Relaxed surfaces of FeCr3O8 (Cmmm)

Miller indices refer to the conventional cell with roughly a = 6.3 Å, b = 6.3 Å, c = 5.9 Å. A slab's termination, or an adsorbate's site, needn't be the most stable one. Unless it was free, the lattice is the bulk crystal's, which may come from another functional.

A (332) slab (24 Cr, 8 Fe and 64 O atoms, net moment 12 μB), relaxed in r2SCAN:
96
Lattice="4.3947 0 0 0.0301 19.3761 0 0 0 23.6809" pbc="T T F"
O 0.33 17.387 6.031
O 2.66 11.343 6.138
O 1.881 3.069 6.234
O 1.286 13.581 6.825
O 3.363 15.345 7.011
O 3.236 0.894 7.054
O 0.548 8.756 7.088
O 3.417 5.679 7.301
Cr 1.99 12.171 7.281
Cr 4.26 16.662 7.335
Cr 2.347 2.202 7.454
Fe 4.297 7.154 7.535
O 0.905 11.252 8.209
O 1.224 16.245 8.285
O 3.433 17.781 8.334
O 0.977 1.737 8.363
O 3.119 12.864 8.366
Cr 2.16 14.549 8.428
O 3.159 3.261 8.54
Fe 4.312 0.093 8.622
Cr 2.309 5.002 8.637
O 1.292 6.545 8.568
O 3.321 8.097 8.7
Cr 0.094 9.544 8.661
O 0.899 13.925 9.61
O 1.34 18.769 9.674
O 0.935 4.275 9.797
O 1.243 9.032 9.85
O 3.407 10.539 9.759
O 3.094 15.47 9.797
Fe 4.363 12.236 9.882
Cr 2.167 17.101 9.873
O 3.438 1.013 9.957
Cr 0.066 2.626 9.956
O 3.161 5.775 10.048
Cr 2.162 7.373 10.06
O 0.886 16.511 11.027
O 1.302 1.969 11.1
O 1.286 11.586 11.107
Cr 4.392 14.812 11.058
Cr 2.171 0.278 11.162
O 0.908 6.755 11.234
Cr 2.23 9.985 11.226
O 3.42 13.198 11.211
O 3.129 18.001 11.213
O 3.529 3.508 11.301
Fe 0.032 5.125 11.255
O 3.13 8.317 11.367
O 1.279 14.195 12.314
O 3.502 15.758 12.447
Fe 4.378 17.387 12.426
O 0.881 19.005 12.38
Cr 2.208 2.858 12.519
O 1.281 4.511 12.468
O 0.99 9.314 12.47
Cr 2.179 12.527 12.455
O 3.077 1.168 12.581
Cr 0.017 7.7 12.623
O 3.124 10.927 12.574
O 3.524 6.002 12.654
Cr 2.247 15.139 13.621
O 1.249 16.737 13.633
Cr 4.314 0.51 13.725
O 0.942 2.123 13.724
Cr 2.243 5.412 13.808
Fe 0.047 10.277 13.799
O 3.167 13.481 13.831
O 1.316 7.043 13.884
O 1.003 11.974 13.922
O 3.475 18.238 13.883
O 3.069 3.743 14.006
O 3.511 8.587 14.071
Cr 4.315 12.969 15.02
O 1.089 14.415 14.981
Cr 2.101 17.511 15.044
Fe 0.068 3.043 15.059
O 3.118 15.968 15.113
O 1.251 19.252 15.141
O 3.403 1.399 15.318
O 0.977 4.731 15.347
Cr 2.25 7.963 15.253
O 1.291 9.648 15.315
O 3.186 6.268 15.395
O 3.505 11.261 15.471
Fe 0.112 15.358 16.146
Cr 2.033 0.934 16.227
Cr 0.15 5.851 16.346
Cr 2.42 10.341 16.4
O 0.993 16.833 16.38
O 1.144 2.242 16.627
O 3.861 13.756 16.592
O 1.047 7.168 16.67
O 3.123 8.932 16.856
O 2.499 0.067 17.447
O 1.75 11.169 17.543
O 4.08 5.125 17.65

A (111) slab (9 Cr, 3 Fe and 24 O atoms, net moment 6 μB), relaxed in r2SCAN with the first 14 atoms held:
36
Lattice="4.3947 0 0 0.0151 7.2419 0 0 0 24.2814" pbc="T T F"
O 0.86 3.987 10.155
O 3.079 5.376 10.633
Cr 2.205 7.043 10.802
O 1.327 1.48 10.994
O 3.535 2.947 11.517
Fe 4.395 4.575 11.682
O 0.86 6.203 11.847
O 3.053 0.428 12.371
Cr 2.19 2.107 12.562
O 1.316 3.774 12.732
O 3.535 5.163 13.209
Cr 4.395 6.862 13.429
O 0.845 1.32 13.648
O 3.064 2.709 14.126
O 1.87 3.25 6.42
O 3.152 0.96 6.914
Cr 2.284 2.208 7.514
O 3.377 5.501 7.913
Fe 4.242 7.079 8.238
O 0.894 1.636 8.285
O 3.066 3.077 8.78
Cr 2.279 4.84 9.119
O 1.335 6.416 9.227
O 3.475 0.656 9.765
Cr 0.031 2.279 10.011
Cr 2.22 4.4 14.236
O 1.279 6.041 14.524
O 3.425 0.289 15.095
Fe 4.366 1.841 15.185
O 0.791 3.56 15.551
O 3.038 5.071 15.969
Cr 1.985 6.823 16.007
O 1.116 1.129 16.319
Cr 0.029 4.501 16.769
O 0.913 5.8 17.283
O 4.007 3.586 17.965

A (221) slab (18 Cr, 6 Fe and 48 O atoms, net moment 12 μB), relaxed in r2SCAN with the first 27 atoms held:
72
Lattice="4.3947 0 0 0.0151 12.3223 0 0 0 26.3799" pbc="T T F"
O 0.845 0.041 10.942
O 3.053 1.596 11.028
Fe 4.395 10.755 11.246
O 1.327 7.591 11.463
O 3.535 9.147 11.549
Cr 2.19 5.928 11.755
O 0.845 2.813 12.001
O 3.064 4.281 12.065
Cr 4.38 1.121 12.272
O 1.316 10.284 12.479
O 3.535 11.752 12.543
Cr 2.19 8.637 12.789
O 0.845 5.418 12.995
O 3.053 6.974 13.081
Fe 4.38 3.81 13.299
O 1.312 0.647 13.516
O 3.52 2.202 13.602
Cr 2.19 11.305 13.808
O 0.845 8.191 14.054
O 3.064 9.658 14.118
Cr 4.38 6.499 14.325
O 1.301 3.339 14.532
O 3.52 4.807 14.596
Cr 2.175 1.693 14.842
O 0.845 10.795 15.048
O 3.038 0.029 15.134
Fe 4.38 9.188 15.351
O 1.861 7.995 6.515
O 0.581 3.312 7.063
O 3.187 10.42 7.093
O 3.201 5.969 7.633
Cr 2.313 7.314 7.848
Fe 4.004 11.787 7.886
O 3.349 1.22 8.119
Cr 4.322 2.631 8.314
O 1.363 11.864 8.295
Cr 2.205 10.196 8.594
O 0.931 7.013 8.796
O 3.094 8.495 8.828
O 3.415 3.749 9.274
Fe 4.317 5.41 9.28
O 1.205 2.214 9.429
Cr 2.129 0.562 9.733
O 3.227 11.267 9.775
O 0.885 9.728 9.88
Cr 0.041 8.099 10.286
O 1.344 4.878 10.392
O 3.467 6.494 10.509
Cr 2.147 3.249 10.816
O 1.287 6.019 15.618
O 3.474 7.581 15.596
Cr 2.208 4.371 15.784
O 0.893 1.142 16.079
O 3.021 2.748 16.214
Cr 4.361 11.85 16.339
O 1.188 8.689 16.735
Cr 2.241 7.099 16.823
O 3.489 10.212 16.792
O 3.149 5.426 17.201
Fe 0.036 2.215 17.318
O 0.939 3.923 17.343
O 3.44 0.605 17.805
O 1.284 11.431 17.801
Cr 2.256 9.518 17.951
O 3.072 7.972 18.126
Cr 0.099 5.131 18.219
O 1.006 6.452 18.383
Cr 2.035 0.319 18.735
O 1.166 1.694 18.888
O 1.878 9.685 19.453
O 4.028 4.543 19.591
O 2.461 12.129 20.145

A (100) slab (12 Cr, 4 Fe and 32 O atoms, net moment 12 μB), relaxed in r2SCAN:
48
Lattice="5.756 0 0 0 6.2257 0 0 0 26.0632" pbc="T T F"
O 2.878 0 7.12
O 0 0 7.163
Cr 1.446 0 8.202
Cr 4.31 0 8.202
O 1.42 1.94 8.217
O 4.336 1.94 8.217
O 1.42 4.285 8.217
O 4.336 4.285 8.217
Fe 0 3.113 8.428
Cr 2.878 3.113 8.559
O 0 0 9.55
O 2.878 0 9.526
O 0 3.113 10.332
O 2.878 3.113 10.29
Fe 0 0 11.379
Cr 2.878 0 11.395
O 1.406 1.215 11.444
O 4.35 1.215 11.444
O 1.406 5.011 11.444
O 4.35 5.011 11.444
Cr 1.407 3.113 11.566
Cr 4.349 3.113 11.566
O 0 3.113 12.798
O 2.878 3.113 12.755
O 0 0 13.265
O 2.878 0 13.308
Cr 1.407 0 14.497
Cr 4.349 0 14.497
O 1.406 1.898 14.619
O 4.35 1.898 14.619
O 1.406 4.328 14.619
O 4.35 4.328 14.619
Fe 0 3.113 14.684
Cr 2.878 3.113 14.668
O 0 0 15.731
O 2.878 0 15.773
O 0 3.113 16.513
O 2.878 3.113 16.537
Cr 2.878 0 17.504
Fe 0 0 17.635
O 1.42 1.172 17.846
O 4.336 1.172 17.846
O 1.42 5.053 17.846
O 4.336 5.053 17.846
Cr 1.446 3.113 17.861
Cr 4.31 3.113 17.861
O 0 3.113 18.901
O 2.878 3.113 18.943
